Relaxed structures: Bi(0001) on MgF2(101) (rutile structure)

The metal film is strained to fit the substrate, and the learned potential PET-MAD placed it. DFT then relaxed the substrate's upper half and the film's two nearest planes, with the rest of the film rigid.

The strained film alone (36 Bi atoms), relaxed in r2SCAN+rVV10:
36
Lattice="0 4.6043 0 -22.0653 0 0 0 0 33.3108" pbc="T T F"
Bi -4.531 3.048 17.523
Bi -8.206 0.71 17.599
Bi -0.819 0.695 17.597
Bi -19.253 3.058 17.609
Bi -11.872 3.065 17.564
Bi -15.572 0.733 17.652
Bi -5.665 0.741 19.199
Bi -13.014 0.763 19.232
Bi -2.036 2.998 19.223
Bi -20.395 0.75 19.276
Bi -16.75 3.038 19.303
Bi -9.377 3.018 19.257
Bi -17.822 0.746 21.878
Bi -10.467 0.746 21.878
Bi -3.112 0.746 21.878
Bi -21.499 3.048 21.878
Bi -14.144 3.048 21.878
Bi -6.789 3.048 21.878
Bi -15.37 0.746 23.49
Bi -8.015 0.746 23.49
Bi -0.66 0.746 23.49
Bi -19.048 3.048 23.49
Bi -11.693 3.048 23.49
Bi -4.337 3.048 23.49
Bi -20.273 0.746 25.889
Bi -12.918 0.746 25.889
Bi -5.563 0.746 25.889
Bi -16.596 3.048 25.889
Bi -9.241 3.048 25.889
Bi -1.886 3.048 25.889
Bi -17.822 0.746 27.502
Bi -10.467 0.746 27.502
Bi -3.112 0.746 27.502
Bi -21.499 3.048 27.502
Bi -14.144 3.048 27.502
Bi -6.789 3.048 27.502

The substrate's slab alone (64 F and 32 Mg atoms), relaxed in r2SCAN+rVV10:
96
Lattice="0 4.6043 0 -22.0653 0 0 0 0 33.3108" pbc="T T F"
F -21.068 3.222 5.502
F -15.551 3.222 5.502
F -10.035 3.222 5.502
F -4.519 3.222 5.502
F -18.309 3.686 5.5
F -12.792 3.686 5.5
F -7.276 3.686 5.5
F -1.76 3.686 5.5
Mg -17.087 2.434 6.284
Mg -11.571 2.434 6.284
Mg -6.055 2.434 6.284
Mg -0.538 2.434 6.284
Mg -19.844 4.47 6.286
Mg -14.328 4.47 6.286
Mg -8.812 4.47 6.286
Mg -3.295 4.47 6.286
F -21.485 0.9 6.948
F -15.969 0.9 6.948
F -10.452 0.9 6.948
F -4.936 0.9 6.948
F -18.726 1.402 6.948
F -13.21 1.402 6.948
F -7.694 1.402 6.948
F -2.177 1.402 6.948
F -17.215 3.208 8.078
F -11.699 3.208 8.078
F -6.182 3.208 8.078
F -0.666 3.208 8.078
F -19.972 3.697 8.079
F -14.456 3.697 8.079
F -8.939 3.697 8.079
F -3.423 3.697 8.079
Mg -21.573 0.027 8.784
Mg -16.056 0.027 8.784
Mg -10.54 0.027 8.784
Mg -5.024 0.027 8.784
Mg -18.814 2.274 8.786
Mg -13.298 2.274 8.786
Mg -7.782 2.274 8.786
Mg -2.265 2.274 8.786
F -17.647 0.908 9.56
F -12.131 0.908 9.56
F -6.615 0.908 9.56
F -1.098 0.908 9.56
F -20.406 1.394 9.56
F -14.889 1.394 9.56
F -9.373 1.394 9.56
F -3.857 1.394 9.56
F -18.889 3.21 10.561
F -13.373 3.21 10.561
F -7.857 3.21 10.561
F -2.34 3.21 10.561
F -21.648 3.696 10.561
F -16.131 3.696 10.561
F -10.615 3.696 10.561
F -5.098 3.696 10.561
Mg -20.482 2.33 11.335
Mg -14.965 2.33 11.335
Mg -9.449 2.33 11.335
Mg -3.933 2.33 11.335
Mg -17.723 4.577 11.334
Mg -12.206 4.577 11.334
Mg -6.69 4.577 11.334
Mg -1.173 4.577 11.334
F -19.325 0.906 12.041
F -13.808 0.906 12.041
F -8.292 0.906 12.041
F -2.776 0.906 12.041
F -16.566 1.397 12.043
F -11.05 1.397 12.043
F -5.534 1.397 12.043
F -0.017 1.397 12.043
F -20.566 3.2 13.174
F -15.05 3.2 13.174
F -9.534 3.2 13.174
F -4.018 3.2 13.174
F -17.807 3.71 13.174
F -12.291 3.71 13.174
F -6.775 3.71 13.174
F -1.258 3.71 13.174
Mg -19.449 0.135 13.835
Mg -13.933 0.135 13.835
Mg -8.417 0.135 13.835
Mg -2.9 0.135 13.835
Mg -16.691 2.171 13.835
Mg -11.174 2.171 13.835
Mg -5.658 2.171 13.835
Mg -0.142 2.171 13.835
F -20.989 0.914 14.618
F -15.473 0.914 14.618
F -9.957 0.914 14.618
F -4.441 0.914 14.618
F -18.233 1.392 14.618
F -12.716 1.392 14.618
F -7.2 1.392 14.618
F -1.684 1.392 14.618

The strained film alone (36 Bi atoms), relaxed in r2SCAN+rVV10:
36
Lattice="0 4.6043 0 -22.0653 0 0 0 0 33.3108" pbc="T T F"
Bi -15.76 0.795 16.669
Bi -8.405 0.795 16.669
Bi -1.05 0.795 16.669
Bi -19.438 3.097 16.669
Bi -12.083 3.097 16.669
Bi -4.728 3.097 16.669
Bi -20.6 0.796 18.322
Bi -13.245 0.796 18.322
Bi -5.89 0.796 18.322
Bi -16.923 3.098 18.322
Bi -9.568 3.098 18.322
Bi -2.213 3.098 18.322
Bi -17.958 0.786 20.926
Bi -10.603 0.786 20.926
Bi -3.248 0.786 20.926
Bi -21.636 3.088 20.926
Bi -14.28 3.088 20.926
Bi -6.925 3.088 20.926
Bi -15.506 0.786 22.538
Bi -8.151 0.786 22.538
Bi -0.796 0.786 22.538
Bi -19.184 3.088 22.538
Bi -11.829 3.088 22.538
Bi -4.474 3.088 22.538
Bi -20.41 0.786 24.937
Bi -13.055 0.786 24.937
Bi -5.699 0.786 24.937
Bi -16.732 3.088 24.937
Bi -9.377 3.088 24.937
Bi -2.022 3.088 24.937
Bi -17.958 0.786 26.55
Bi -10.603 0.786 26.55
Bi -3.248 0.786 26.55
Bi -21.636 3.088 26.55
Bi -14.28 3.088 26.55
Bi -6.925 3.088 26.55
